Relaxed structures: I4/mmm SrO2(001) on P212121 BaSiO3(001)

8 cells of SrO2(001) on 4 of BaSiO3(001), with [010] along [110]; the film is strained by +4.0% and −1.8% in the plane and −0.2% along its normal. The learned potential PET-MAD placed the film on the substrate, for up to three pairs of terminations. DFT then relaxed up to 6 Å on each side of the interface, with the rest of the substrate held and the rest of the film rigid, and the same atoms of each slab alone.

The interface (24 Ba, 168 O, 24 Si and 48 Sr atoms), relaxed in r2SCAN+rVV10:
264
Lattice="4.5694 5.5765 0 -9.1388 11.153 0 0 0 50.4" pbc="T T F"
O -1.097 2.272 6.84
O -5.666 7.848 6.84
O -1.097 7.848 6.84
O -5.666 13.425 6.84
Ba 1.258 3.793 7.13
Ba -3.311 9.37 7.13
Ba 1.258 9.37 7.13
Ba -3.311 14.946 7.13
O -1.102 5.154 7.627
O 3.467 5.154 7.627
O -5.672 10.731 7.627
O -1.102 10.731 7.627
Si -0.798 1.128 7.896
Si -5.368 6.704 7.896
Si -0.798 6.704 7.896
Si -5.368 12.281 7.896
O 0.84 1.173 8.277
O -3.729 6.75 8.277
O 0.84 6.75 8.277
O -3.729 12.326 8.277
O -1.443 7.092 9.406
O 3.126 7.092 9.406
O -6.013 12.668 9.406
O -1.443 12.668 9.406
Si -3.067 7.233 9.725
Si 1.502 7.233 9.725
Si -7.636 12.809 9.725
Si -3.067 12.809 9.725
O 1.205 3.227 9.914
O -3.364 8.803 9.914
O 1.205 8.804 9.914
O -3.364 14.38 9.914
Ba -1.025 4.535 10.58
Ba 3.545 4.535 10.58
Ba -5.594 10.111 10.58
Ba -1.025 10.111 10.58
O -3.41 6.241 10.929
O 1.159 6.241 10.929
O -7.98 11.817 10.929
O -3.41 11.817 10.929
O -1.158 3.43 12.964
O -5.727 9.006 12.964
O -1.158 9.006 12.964
O -5.727 14.583 12.964
Ba 1.054 1.756 13.287
Ba -3.515 7.333 13.287
Ba 1.054 7.333 13.287
Ba -3.515 12.909 13.287
O -1.171 6.024 13.874
O 3.398 6.024 13.874
O -5.74 11.601 13.874
O -1.171 11.601 13.874
Si -1.471 4.471 14.138
Si 3.098 4.471 14.138
Si -6.04 10.048 14.138
Si -1.471 10.048 14.138
O -3.093 4.358 14.506
O 1.476 4.358 14.506
O -7.663 9.934 14.506
O -3.093 9.934 14.506
O -0.809 4.007 15.596
O -5.378 9.584 15.596
O -0.809 9.584 15.596
O -5.378 15.16 15.596
Si 0.814 3.893 15.964
Si -3.756 9.47 15.964
Si 0.814 9.47 15.964
Si -3.756 15.046 15.964
O 1.114 2.341 16.228
O -3.456 7.917 16.228
O 1.114 7.917 16.228
O -3.456 13.494 16.228
Ba -1.231 6.609 16.815
Ba 3.339 6.609 16.815
Ba -5.8 12.185 16.815
Ba -1.231 12.185 16.815
O -3.443 4.935 17.138
O 1.127 4.935 17.138
O -8.012 10.512 17.138
O -3.443 10.512 17.138
O -1.059 2.144 19.151
O -5.679 7.672 19.212
O -1.094 7.695 19.167
O -5.676 13.258 19.229
Ba 1.247 3.786 19.504
Ba -3.322 9.391 19.521
Ba 1.261 9.394 19.5
Ba -3.331 14.921 19.512
O 3.462 5.137 20.095
O -1.082 5.125 20.17
O -5.702 10.666 20.158
O -1.079 10.671 20.174
Si -0.768 1.111 20.339
Si -5.351 6.655 20.402
Si -0.769 6.689 20.365
Si -5.386 12.219 20.413
O 0.844 1.188 20.729
O 0.855 6.792 20.712
O -3.729 6.767 20.76
O -3.761 12.285 20.776
O -1.418 7.192 21.812
O 3.142 7.198 21.775
O -6.055 12.681 21.876
O -1.46 12.684 21.859
Si -3.045 7.312 22.19
Si 1.522 7.307 22.157
Si -7.702 12.772 22.244
Si -3.098 12.791 22.232
O -3.355 8.879 22.301
O 1.216 8.876 22.322
O 1.15 3.188 22.449
O -3.391 14.36 22.358
Ba 3.49 4.475 22.891
Ba -1.052 4.586 22.971
Ba -5.625 10.093 22.972
Ba -1.016 10.157 23.003
O -3.304 6.302 23.392
O 1.271 6.295 23.357
O -8.031 11.677 23.354
O -3.397 11.748 23.401
O -2.718 4.048 25.319
O 2.792 4.683 25.398
O -3.202 9.05 25.358
O -0.911 11.655 25.432
O -0.559 6.815 25.533
O -5.955 11.088 25.473
O -3.574 14.02 25.454
Sr 1.973 7.109 25.728
O -0.198 2.083 25.761
Sr -3.03 6.522 25.891
Sr -3.378 11.517 25.955
Sr -8.452 10.944 26.116
Sr -5.681 8.656 26.439
Sr -6.025 13.584 26.394
Sr -0.08 4.403 26.486
Sr -0.624 9.265 26.486
O -2.631 4.084 26.82
O 0.714 2.127 26.944
O 2.571 4.889 26.857
O -3.14 8.972 26.862
O -0.93 11.748 26.925
O -0.223 6.872 26.995
O -5.771 11.108 26.952
O -3.612 14.045 26.957
O -0.118 4.459 28.827
O -2.992 6.539 28.798
O 2.226 7.263 28.788
O -5.771 8.641 28.816
O -0.686 9.333 28.828
O -8.599 10.742 28.79
O -3.523 11.443 28.796
O -6.333 13.559 28.807
Sr 0.293 2.024 29.525
Sr -2.572 4.119 29.518
Sr 2.634 4.862 29.522
Sr -3.148 9 29.514
Sr -3.679 13.888 29.541
Sr -0.266 6.903 29.558
Sr -5.968 11.115 29.55
Sr -0.851 11.786 29.557
O 0.117 4.488 30.277
O -2.739 6.579 30.277
O 2.402 7.276 30.277
O -5.595 8.67 30.277
O -0.454 9.367 30.277
O -8.45 10.761 30.277
O -3.31 11.458 30.277
O -6.166 13.55 30.277
O 0.403 2.048 32.09
O -2.453 4.14 32.09
O 2.687 4.837 32.09
O -0.169 6.928 32.09
O -3.025 9.019 32.09
O -5.88 11.11 32.09
O -0.74 11.807 32.09
O -3.596 13.899 32.09
Sr 0.117 4.488 32.84
Sr -2.738 6.58 32.84
Sr 2.402 7.277 32.84
Sr -5.594 8.671 32.84
Sr -0.454 9.368 32.84
Sr -8.45 10.762 32.84
Sr -3.31 11.459 32.84
Sr -6.165 13.55 32.84
O 0.403 2.048 33.589
O -2.453 4.139 33.589
O 2.688 4.836 33.589
O -0.168 6.928 33.589
O -3.024 9.019 33.589
O -5.88 11.11 33.589
O -0.74 11.807 33.589
O -3.595 13.898 33.589
O 0.117 4.488 35.402
O -2.739 6.579 35.402
O 2.402 7.276 35.402
O -5.595 8.671 35.402
O -0.454 9.368 35.402
O -8.451 10.762 35.402
O -3.31 11.459 35.402
O -6.166 13.55 35.402
Sr 0.403 2.049 36.152
Sr -2.453 4.14 36.152
Sr 2.688 4.837 36.152
Sr -0.168 6.928 36.152
Sr -3.024 9.019 36.152
Sr -5.88 11.11 36.152
Sr -0.739 11.807 36.152
Sr -3.595 13.899 36.152
O 0.117 4.488 36.901
O -2.739 6.579 36.901
O 2.402 7.276 36.901
O -5.595 8.67 36.901
O -0.454 9.367 36.901
O -8.45 10.761 36.901
O -3.31 11.458 36.901
O -6.166 13.55 36.901
O 0.403 2.048 38.714
O -2.453 4.14 38.714
O 2.687 4.837 38.714
O -0.169 6.928 38.714
O -3.025 9.019 38.714
O -5.88 11.11 38.714
O -0.74 11.807 38.714
O -3.596 13.899 38.714
Sr 0.098 4.487 39.454
Sr -2.758 6.579 39.454
Sr 2.383 7.276 39.454
Sr -5.614 8.67 39.454
Sr -0.473 9.367 39.454
Sr -8.469 10.761 39.454
Sr -3.329 11.458 39.454
Sr -6.185 13.549 39.454
O 0.376 2.05 40.205
O -2.48 4.141 40.205
O 2.661 4.838 40.205
O -0.195 6.929 40.205
O -3.051 9.02 40.205
O -5.907 11.111 40.205
O -0.767 11.809 40.205
O -3.622 13.9 40.205
O 0.108 4.484 42.028
O -2.748 6.575 42.028
O 2.393 7.273 42.028
O -5.603 8.667 42.028
O -0.463 9.364 42.028
O -8.459 10.758 42.028
O -3.319 11.455 42.028
O -6.175 13.546 42.028
Sr 0.386 2.043 42.739
Sr -2.47 4.134 42.739
Sr 2.671 4.831 42.739
Sr -0.185 6.923 42.739
Sr -3.041 9.014 42.739
Sr -5.897 11.105 42.739
Sr -0.756 11.802 42.739
Sr -3.612 13.893 42.739
O 0.097 4.481 43.536
O -2.759 6.572 43.536
O 2.382 7.269 43.536
O -5.615 8.663 43.536
O -0.474 9.36 43.536
O -8.471 10.754 43.536
O -3.33 11.451 43.536
O -6.186 13.543 43.536

The strained slab of I4/mmm SrO2(001) alone (96 O and 48 Sr atoms), relaxed in r2SCAN+rVV10:
144
Lattice="4.5694 5.5765 0 -9.1388 11.153 0 0 0 32" pbc="T T F"
O 0.285 2.04 6.987
O -2.577 4.13 6.987
O 2.568 4.829 6.987
O -0.289 6.918 6.987
O -3.136 9.012 6.988
O -5.993 11.102 6.988
O -0.858 11.801 6.987
O -3.714 13.891 6.987
Sr 0.003 4.481 7.788
Sr -2.853 6.573 7.787
Sr 2.287 7.269 7.788
Sr -5.709 8.664 7.789
Sr -0.568 9.361 7.786
Sr -8.566 10.755 7.788
Sr -3.424 11.452 7.787
Sr -6.28 13.543 7.788
O 0.265 2.039 8.489
O -2.584 4.131 8.488
O 2.551 4.827 8.488
O -0.303 6.92 8.488
O -3.167 9.009 8.489
O -6.023 11.101 8.489
O -0.876 11.797 8.488
O -3.733 13.888 8.488
O -0.14 4.467 10.31
O -2.994 6.56 10.31
O 2.144 7.255 10.31
O -5.852 8.65 10.31
O -0.709 9.348 10.309
O -8.709 10.741 10.31
O -3.567 11.438 10.31
O -6.423 13.529 10.31
Sr 0.28 2.042 11.038
Sr -2.577 4.133 11.037
Sr 2.564 4.831 11.038
Sr -0.292 6.922 11.037
Sr -3.146 9.014 11.038
Sr -6.003 11.104 11.038
Sr -0.861 11.802 11.038
Sr -3.718 13.893 11.038
O 0.105 4.494 11.775
O -2.751 6.585 11.775
O 2.39 7.282 11.775
O -5.607 8.677 11.775
O -0.466 9.374 11.775
O -8.463 10.768 11.775
O -3.322 11.465 11.775
O -6.178 13.556 11.775
O 0.39 2.055 13.589
O -2.466 4.146 13.589
O 2.675 4.843 13.589
O -0.181 6.934 13.589
O -3.037 9.026 13.589
O -5.893 11.117 13.589
O -0.752 11.814 13.589
O -3.608 13.905 13.589
Sr 0.105 4.495 14.338
Sr -2.751 6.586 14.338
Sr 2.39 7.283 14.338
Sr -5.607 8.677 14.338
Sr -0.466 9.374 14.338
Sr -8.463 10.768 14.338
Sr -3.322 11.465 14.338
Sr -6.178 13.557 14.338
O 0.39 2.054 15.087
O -2.465 4.146 15.087
O 2.675 4.843 15.087
O -0.181 6.934 15.087
O -3.037 9.025 15.087
O -5.892 11.116 15.087
O -0.752 11.813 15.087
O -3.608 13.905 15.087
O 0.105 4.495 16.901
O -2.751 6.586 16.901
O 2.389 7.283 16.901
O -5.607 8.677 16.901
O -0.467 9.374 16.901
O -8.463 10.768 16.901
O -3.323 11.465 16.901
O -6.178 13.556 16.901
Sr 0.391 2.055 17.65
Sr -2.465 4.146 17.65
Sr 2.675 4.843 17.65
Sr -0.181 6.934 17.65
Sr -3.036 9.026 17.65
Sr -5.892 11.117 17.65
Sr -0.752 11.814 17.65
Sr -3.608 13.905 17.65
O 0.105 4.494 18.399
O -2.751 6.585 18.399
O 2.39 7.282 18.399
O -5.607 8.677 18.399
O -0.466 9.374 18.399
O -8.463 10.768 18.399
O -3.322 11.465 18.399
O -6.178 13.556 18.399
O 0.39 2.055 20.213
O -2.466 4.146 20.213
O 2.675 4.843 20.213
O -0.181 6.934 20.213
O -3.037 9.026 20.213
O -5.893 11.117 20.213
O -0.752 11.814 20.213
O -3.608 13.905 20.213
Sr 0.086 4.494 20.953
Sr -2.77 6.585 20.953
Sr 2.371 7.282 20.953
Sr -5.626 8.676 20.953
Sr -0.485 9.373 20.953
Sr -8.482 10.767 20.953
Sr -3.341 11.464 20.953
Sr -6.197 13.556 20.953
O 0.363 2.056 21.703
O -2.492 4.147 21.703
O 2.648 4.844 21.703
O -0.208 6.936 21.703
O -3.064 9.027 21.703
O -5.92 11.118 21.703
O -0.779 11.815 21.703
O -3.635 13.906 21.703
O 0.096 4.491 23.526
O -2.76 6.582 23.526
O 2.381 7.279 23.526
O -5.616 8.673 23.526
O -0.475 9.37 23.526
O -8.472 10.764 23.526
O -3.331 11.461 23.526
O -6.187 13.553 23.526
Sr 0.373 2.05 24.238
Sr -2.482 4.141 24.238
Sr 2.658 4.838 24.238
Sr -0.198 6.929 24.238
Sr -3.054 9.02 24.238
Sr -5.909 11.111 24.238
Sr -0.769 11.808 24.238
Sr -3.625 13.9 24.238
O 0.085 4.487 25.034
O -2.771 6.579 25.034
O 2.369 7.276 25.034
O -5.627 8.67 25.034
O -0.487 9.367 25.034
O -8.483 10.761 25.034
O -3.342 11.458 25.034
O -6.198 13.549 25.034
